Relaxed crystal structures

RbNaNiAs2 (Cmcm), relaxed in r2SCAN:
{"group": "Cmcm", "cell": {"a": 6.766, "b": 12.552, "c": 5.688}, "sites": [["Rb", "4c", 0, 0.3928, 0.25], ["Na", "4c", 0, 0.7981, 0.25], ["Ni", "4a", 0, 0, 0], ["As", "8g", 0.1786, 0.1126, 0.25]]}

RbMg2Zn2As3 (R-3m), relaxed in r2SCAN:
{"group": "R-3m", "cell": {"a": 4.205, "c": 37.826}, "sites": [["Rb", "3b", 0, 0, 0.5], ["As", "3a", 0, 0, 0], ["As", "6c", 0, 0, 0.2342], ["Zn", "6c", 0, 0, 0.0885], ["Mg", "6c", 0, 0, 0.3027]]}

RbZn4GaAs4 (I-4m2), relaxed in r2SCAN:
{"group": "I-4m2", "cell": {"a": 4.113, "c": 26.783}, "sites": [["Rb", "2c", 0, 0.5, 0.25], ["Ga", "2a", 0, 0, 0], ["As", "4f", 0, 0.5, 0.0536], ["As", "4f", 0, 0.5, 0.8321], ["Zn", "4e", 0, 0, 0.1229], ["Zn", "4e", 0, 0, 0.3915]]}

RbIn2Sn2As5 (P-4m2), relaxed in r2SCAN:
{"group": "P-4m2", "cell": {"a": 4.224, "c": 16.862}, "sites": [["Rb", "1b", 0.5, 0.5, 0], ["As", "1d", 0, 0, 0.5], ["As", "2f", 0.5, 0.5, 0.3137], ["As", "2e", 0, 0, 0.1245], ["In", "2g", 0, 0.5, 0.593], ["Sn", "2g", 0, 0.5, 0.2146]]}

RbKNa4As2 (R-3m), relaxed in r2SCAN:
{"group": "R-3m", "cell": {"a": 5.236, "c": 25.739}, "sites": [["Rb", "3a", 0, 0, 0], ["K", "3b", 0, 0, 0.5], ["As", "6c", 0, 0, 0.2489], ["Na", "6c", 0, 0, 0.1264], ["Na", "6c", 0, 0, 0.377]]}
